Relaxed crystal structures

Sr2GeS4 (P21/m), relaxed in r2SCAN:
{"group": "P2_1/m", "cell": {"a": 6.736, "b": 6.726, "c": 8.249, "beta": 108.09}, "sites": [["Sr", "2e", 0.2206, 0.25, 0.0529], ["Sr", "2e", 0.2654, 0.25, 0.5669], ["Ge", "2e", 0.7721, 0.25, 0.1995], ["S", "2e", 0.5792, 0.25, 0.3729], ["S", "2e", 0.5977, 0.25, 0.9248], ["S", "4f", 0.0083, 0.0028, 0.7405]]}

Sr2SnS4 (Ama2), relaxed in r2SCAN:
{"group": "Ama2", "cell": {"a": 10.039, "b": 10.443, "c": 7.303}, "sites": [["Sr", "4a", 0, 0, 0], ["Sr", "4b", 0.25, 0.1891, 0.4591], ["Sn", "4b", 0.25, 0.2762, 0.9707], ["S", "4b", 0.25, 0.0711, 0.8141], ["S", "4b", 0.25, 0.4375, 0.7377], ["S", "8c", 0.0564, 0.272, 0.1635]]}

Sr2SnS4 (P21/m), relaxed in r2SCAN:
{"group": "P2_1/m", "cell": {"a": 6.998, "b": 6.947, "c": 8.248, "beta": 107.72}, "sites": [["Sr", "2e", 0.2169, 0.25, 0.0557], ["Sr", "2e", 0.2484, 0.25, 0.5602], ["Sn", "2e", 0.7552, 0.25, 0.1926], ["S", "2e", 0.561, 0.25, 0.3824], ["S", "2e", 0.5619, 0.25, 0.9017], ["S", "4f", 0.0055, 0.0072, 0.7449]]}

KSr(CO3)F (P-6m2), relaxed in r2SCAN:
{"group": "P-6m2", "cell": {"a": 5.247, "c": 4.71}, "sites": [["K", "1a", 0, 0, 0], ["Sr", "1d", "1/3", "2/3", 0.5], ["C", "1f", "2/3", "1/3", 0.5], ["O", "3k", 0.8086, 0.1914, 0.5], ["F", "1c", "1/3", "2/3", 0]]}
